Relaxed structures: AgZnGaSe3

A uniaxial stress strained AgZnGaSe3 along [010]. Positive strain is tensile. Indices refer to the conventional cell of the ordered crystal (Cm). The atoms and the rest of the lattice relaxed, so that the only stress is the imposed one.

AgZnGaSe3 (Cm), relaxed in PBEsol:
{"group": "Cm", "cell": {"a": 13.453, "b": 3.999, "c": 5.856, "beta": 115.67}, "sites": [["Ag", "2a", 0.0006, 0, 0.0026], ["Ga", "2a", 0.1643, 0.5, 0.6739], ["Se", "2a", 0.1741, 0, 0.4342], ["Se", "2a", 0.3243, 0.5, 0.0788], ["Se", "2a", 0.4975, 0, 0.718], ["Zn", "2a", 0.3326, 0, 0.3248]]}

AgZnGaSe3 (Cm), relaxed in r2SCAN+D3(BJ)-ATM:
{"group": "Cm", "cell": {"a": 13.507, "b": 3.988, "c": 5.905, "beta": 115.77}, "sites": [["Ag", "2a", 0.0007, 0, 0.0058], ["Ga", "2a", 0.1642, 0.5, 0.6735], ["Se", "2a", 0.1761, 0, 0.4396], ["Se", "2a", 0.3217, 0.5, 0.0767], ["Se", "2a", 0.498, 0, 0.7125], ["Zn", "2a", 0.3327, 0, 0.3242]]}

AgZnGaSe3 (Cm), +0.5% uniaxial strain along [010], relaxed in HSE06:
{"group": "Cm", "cell": {"a": 13.613, "b": 4.048, "c": 5.934, "beta": 115.76}, "sites": [["Ag", "2a", 0.0006, 0, 0.0023], ["Ga", "2a", 0.1644, 0.5, 0.6742], ["Se", "2a", 0.1757, 0, 0.4421], ["Se", "2a", 0.3215, 0.5, 0.0764], ["Se", "2a", 0.4988, 0, 0.7132], ["Zn", "2a", 0.3325, 0, 0.3241]]}

AgZnGaSe3 (Cm), +0.5% uniaxial strain along [010], relaxed in PBEsol:
{"group": "Cm", "cell": {"a": 13.443, "b": 4.019, "c": 5.839, "beta": 115.6}, "sites": [["Ag", "2a", 0.0005, 0, 0.0015], ["Ga", "2a", 0.1644, 0.5, 0.6739], ["Se", "2a", 0.1741, 0, 0.4345], ["Se", "2a", 0.3244, 0.5, 0.0795], ["Se", "2a", 0.4975, 0, 0.7185], ["Zn", "2a", 0.3325, 0, 0.3244]]}

AgZnGaSe3 (Cm), +0.5% uniaxial strain along [010], relaxed in r2SCAN:
{"group": "Cm", "cell": {"a": 13.552, "b": 4.028, "c": 5.911, "beta": 115.73}, "sites": [["Ag", "2a", 0.0006, 0, 0.0039], ["Ga", "2a", 0.1643, 0.5, 0.6739], ["Se", "2a", 0.176, 0, 0.4404], ["Se", "2a", 0.3218, 0.5, 0.0776], ["Se", "2a", 0.4982, 0, 0.7127], ["Zn", "2a", 0.3326, 0, 0.3239]]}

AgZnGaSe3 (Cm), +0.5% uniaxial strain along [010], relaxed in r2SCAN+D3(BJ)-ATM:
{"group": "Cm", "cell": {"a": 13.498, "b": 4.008, "c": 5.887, "beta": 115.7}, "sites": [["Ag", "2a", 0.0007, 0, 0.0047], ["Ga", "2a", 0.1642, 0.5, 0.6735], ["Se", "2a", 0.176, 0, 0.4399], ["Se", "2a", 0.3218, 0.5, 0.0773], ["Se", "2a", 0.498, 0, 0.713], ["Zn", "2a", 0.3326, 0, 0.3239]]}

AgZnGaSe3 (Cm), +1% uniaxial strain along [010], relaxed in HSE06:
{"group": "Cm", "cell": {"a": 13.604, "b": 4.068, "c": 5.917, "beta": 115.69}, "sites": [["Ag", "2a", 0.0006, 0, 0.0013], ["Ga", "2a", 0.1645, 0.5, 0.6743], ["Se", "2a", 0.1756, 0, 0.4424], ["Se", "2a", 0.3216, 0.5, 0.077], ["Se", "2a", 0.4988, 0, 0.7136], ["Zn", "2a", 0.3324, 0, 0.3238]]}

AgZnGaSe3 (Cm), +1% uniaxial strain along [010], relaxed in PBEsol:
{"group": "Cm", "cell": {"a": 13.434, "b": 4.039, "c": 5.821, "beta": 115.53}, "sites": [["Ag", "2a", 0.0005, 0, 0.0005], ["Ga", "2a", 0.1644, 0.5, 0.6739], ["Se", "2a", 0.174, 0, 0.4348], ["Se", "2a", 0.3245, 0.5, 0.0801], ["Se", "2a", 0.4975, 0, 0.719], ["Zn", "2a", 0.3325, 0, 0.3241]]}

AgZnGaSe3 (Cm), +1% uniaxial strain along [010], relaxed in r2SCAN:
{"group": "Cm", "cell": {"a": 13.544, "b": 4.048, "c": 5.893, "beta": 115.66}, "sites": [["Ag", "2a", 0.0006, 0, 0.0029], ["Ga", "2a", 0.1644, 0.5, 0.6739], ["Se", "2a", 0.1759, 0, 0.4406], ["Se", "2a", 0.3218, 0.5, 0.0782], ["Se", "2a", 0.4982, 0, 0.7131], ["Zn", "2a", 0.3325, 0, 0.3236]]}

AgZnGaSe3 (Cm), +1% uniaxial strain along [010], relaxed in r2SCAN+D3(BJ)-ATM:
{"group": "Cm", "cell": {"a": 13.489, "b": 4.028, "c": 5.87, "beta": 115.63}, "sites": [["Ag", "2a", 0.0007, 0, 0.0037], ["Ga", "2a", 0.1643, 0.5, 0.6735], ["Se", "2a", 0.176, 0, 0.4402], ["Se", "2a", 0.3219, 0.5, 0.078], ["Se", "2a", 0.498, 0, 0.7134], ["Zn", "2a", 0.3326, 0, 0.3235]]}

AgZnGaSe3 (Cm), +1.5% uniaxial strain along [010], relaxed in HSE06:
{"group": "Cm", "cell": {"a": 13.595, "b": 4.088, "c": 5.9, "beta": 115.63}, "sites": [["Ag", "2a", 0.0006, 0, 0.0003], ["Ga", "2a", 0.1646, 0.5, 0.6743], ["Se", "2a", 0.1755, 0, 0.4427], ["Se", "2a", 0.3217, 0.5, 0.0776], ["Se", "2a", 0.4988, 0, 0.714], ["Zn", "2a", 0.3323, 0, 0.3234]]}

AgZnGaSe3 (Cm), +1.5% uniaxial strain along [010], relaxed in PBEsol:
{"group": "Cm", "cell": {"a": 13.425, "b": 4.059, "c": 5.803, "beta": 115.46}, "sites": [["Ag", "2a", 0.0005, 0, 0.9994], ["Ga", "2a", 0.1645, 0.5, 0.6738], ["Se", "2a", 0.1739, 0, 0.4351], ["Se", "2a", 0.3246, 0.5, 0.0808], ["Se", "2a", 0.4975, 0, 0.7195], ["Zn", "2a", 0.3324, 0, 0.3238]]}

AgZnGaSe3 (Cm), +1.5% uniaxial strain along [010], relaxed in r2SCAN:
{"group": "Cm", "cell": {"a": 13.535, "b": 4.068, "c": 5.876, "beta": 115.59}, "sites": [["Ag", "2a", 0.0006, 0, 0.0018], ["Ga", "2a", 0.1645, 0.5, 0.6739], ["Se", "2a", 0.1758, 0, 0.4409], ["Se", "2a", 0.3219, 0.5, 0.0788], ["Se", "2a", 0.4982, 0, 0.7136], ["Zn", "2a", 0.3324, 0, 0.3233]]}

AgZnGaSe3 (Cm), +1.5% uniaxial strain along [010], relaxed in r2SCAN+D3(BJ)-ATM:
{"group": "Cm", "cell": {"a": 13.481, "b": 4.048, "c": 5.852, "beta": 115.56}, "sites": [["Ag", "2a", 0.0007, 0, 0.0027], ["Ga", "2a", 0.1644, 0.5, 0.6735], ["Se", "2a", 0.1759, 0, 0.4405], ["Se", "2a", 0.322, 0.5, 0.0786], ["Se", "2a", 0.498, 0, 0.7138], ["Zn", "2a", 0.3325, 0, 0.3232]]}

AgZnGaSe3 (Cm), +1.5% uniaxial strain along [010], other dimensions held, relaxed in HSE06:
{"group": "Cm", "cell": {"a": 13.622, "b": 4.088, "c": 5.951, "beta": 115.83}, "sites": [["Ag", "2a", 0.0006, 0, 0.9998], ["Ga", "2a", 0.1647, 0.5, 0.6747], ["Se", "2a", 0.1756, 0, 0.4434], ["Se", "2a", 0.3217, 0.5, 0.0777], ["Se", "2a", 0.4988, 0, 0.7134], ["Zn", "2a", 0.3321, 0, 0.3234]]}

AgZnGaSe3 (Cm), +1.5% uniaxial strain along [010], other dimensions held, relaxed in PBEsol:
{"group": "Cm", "cell": {"a": 13.453, "b": 4.059, "c": 5.856, "beta": 115.67}, "sites": [["Ag", "2a", 0.0005, 0, 0.999], ["Ga", "2a", 0.1647, 0.5, 0.6742], ["Se", "2a", 0.1738, 0, 0.4355], ["Se", "2a", 0.3246, 0.5, 0.0808], ["Se", "2a", 0.4976, 0, 0.719], ["Zn", "2a", 0.3322, 0, 0.3238]]}

AgZnGaSe3 (Cm), +1.5% uniaxial strain along [010], other dimensions held, relaxed in r2SCAN:
{"group": "Cm", "cell": {"a": 13.564, "b": 4.068, "c": 5.928, "beta": 115.79}, "sites": [["Ag", "2a", 0.0006, 0, 0.0014], ["Ga", "2a", 0.1646, 0.5, 0.6742], ["Se", "2a", 0.1758, 0, 0.4415], ["Se", "2a", 0.3219, 0.5, 0.0788], ["Se", "2a", 0.4982, 0, 0.713], ["Zn", "2a", 0.3323, 0, 0.3233]]}

AgZnGaSe3 (Cm), +1.5% uniaxial strain along [010], other dimensions held, relaxed in r2SCAN+D3(BJ)-ATM:
{"group": "Cm", "cell": {"a": 13.506, "b": 4.048, "c": 5.904, "beta": 115.77}, "sites": [["Ag", "2a", 0.0007, 0, 0.0021], ["Ga", "2a", 0.1646, 0.5, 0.6739], ["Se", "2a", 0.1758, 0, 0.4411], ["Se", "2a", 0.322, 0.5, 0.0787], ["Se", "2a", 0.498, 0, 0.7133], ["Zn", "2a", 0.3323, 0, 0.3232]]}
